Relaxed structures: Zn0.875Cd0.125Se/Zn0.75Cd0.1875Mg0.0625Se on Zn0.875Cd0.125Se(001)

Each layer is strained to the substrate's lattice, and an alloy is one quasirandom cell.

Bulk Zn0.75Cd0.1875Mg0.0625Se, strained in its (001) plane (3 Cd, 1 Mg, 16 Se and 12 Zn atoms), relaxed in r2SCAN+rVV10:
32
Lattice="8.0695 0 0 0 8.0695 0 0 0 11.6181" pbc="T T T"
Zn 0.023 0.028 0.763
Cd 4.032 0.026 0.753
Zn 0.015 4.009 0.758
Zn 4.014 4.008 0.757
Se 6.064 4.031 2.149
Se 2.003 4.02 2.177
Se 1.914 0.006 2.283
Se 6.171 0.001 2.261
Zn 1.983 2.042 3.61
Zn 6.116 2.044 3.607
Zn 1.964 6.023 3.61
Zn 6.109 6.023 3.608
Se 4.041 2.077 4.9
Se 4.035 6.003 4.913
Se 0.026 2.028 5.08
Se 0.004 6.04 5.109
Zn 0.026 0.019 6.51
Cd 3.999 0.014 6.499
Zn 0.024 4.016 6.513
Mg 4.003 4.032 6.504
Se 6.109 3.926 7.911
Se 6.152 0.107 7.981
Se 1.944 4.037 8.024
Se 1.91 8.065 8.091
Zn 1.972 2.042 9.463
Zn 6.101 2.045 9.462
Zn 1.943 6.025 9.466
Cd 6.091 6.026 9.456
Se 4.04 2.122 10.798
Se 0 2.021 10.936
Se 3.917 5.943 10.896
Se 0.089 6.053 11.042

A superlattice of the two layers (7 Cd, 1 Mg, 48 Se and 40 Zn atoms), relaxed in r2SCAN:
96
Lattice="8.0695 0 0 0 8.0695 0 0 0 34.528" pbc="T T T"
Cd 4.038 4.042 0.681
Zn 8.044 4.04 0.724
Zn 4.039 8.043 0.68
Zn 8.048 8.043 0.679
Se 2.011 8.047 2.085
Se 6.043 8.052 2.118
Se 1.914 4.048 2.199
Se 6.135 4.044 2.234
Zn 1.997 1.987 3.505
Zn 6.06 1.987 3.553
Zn 1.997 6.076 3.57
Zn 6.065 6.078 3.594
Se 0.018 2.004 4.937
Se 4.005 2.014 4.915
Se 0.005 6.064 4.998
Se 4.022 6.055 4.973
Zn 0.023 0.026 6.359
Zn 4.003 0.025 6.355
Zn 0.026 4.009 6.359
Zn 4.003 4.01 6.358
Se 6.055 0.102 7.688
Se 6.05 3.923 7.714
Se 2.003 0.003 7.792
Se 2.012 4.035 7.823
Zn 1.994 2 9.224
Zn 6.074 1.994 9.223
Zn 1.99 6.074 9.225
Cd 6.072 6.059 9.22
Se 4.035 1.913 10.586
Se 0 2.01 10.675
Se 3.925 6.162 10.694
Se 0.103 6.064 10.781
Zn 0.026 4.01 12.112
Zn 0.022 0.03 12.158
Zn 4.01 0.033 12.159
Cd 4.022 4.004 12.155
Se 6.052 0.014 13.549
Se 2.017 0.04 13.6
Se 6.183 4.036 13.618
Se 1.896 4.024 13.663
Zn 1.988 2.023 15.05
Zn 6.09 2.013 14.991
Zn 1.987 6.077 14.989
Zn 6.088 6.073 14.977
Se 4.045 5.966 16.32
Se 4.056 2.126 16.357
Se 8.068 6.094 16.433
Se 8.059 2.005 16.467
Zn 0.006 4.064 17.817
Zn 0.004 0.003 17.876
Zn 4.064 4.062 17.862
Cd 4.06 8.067 17.877
Se 2.012 4.056 19.242
Se 6.094 4.052 19.272
Se 1.918 8.061 19.374
Se 6.181 8.065 19.403
Zn 1.988 2.054 20.677
Zn 6.128 2.054 20.718
Zn 1.986 6.024 20.73
Zn 6.132 6.024 20.75
Se 4.036 2.082 21.994
Se 4.048 5.998 22.043
Se 0.043 2.031 22.179
Se 0.029 6.041 22.231
Zn 0.031 0.025 23.622
Cd 4.001 0.025 23.609
Zn 0.029 4.011 23.622
Mg 4.004 4.017 23.615
Se 6.111 3.925 25.018
Se 6.158 0.105 25.097
Se 1.95 4.034 25.133
Se 1.912 8.066 25.207
Zn 1.971 2.045 26.575
Zn 6.112 2.047 26.572
Zn 1.944 6.02 26.578
Cd 6.094 6.02 26.577
Se 4.041 2.122 27.906
Se 3.915 5.94 28.015
Se 0.005 2.033 28.062
Se 0.095 6.033 28.172
Zn 0.025 0.027 29.487
Cd 4.016 0.029 29.485
Zn 0.022 4.002 29.545
Zn 4.008 4.001 29.491
Se 6.038 4.012 30.912
Se 1.902 0.011 31.022
Se 6.167 0.002 30.97
Se 2.026 3.996 30.966
Zn 6.086 6.032 32.323
Zn 1.976 2.012 32.413
Zn 6.081 2.016 32.361
Zn 1.979 6.03 32.358
Se 4.042 1.907 33.712
Se 4.042 6.144 33.668
Se 8.047 2.03 33.843
Se 8.053 6.018 33.802
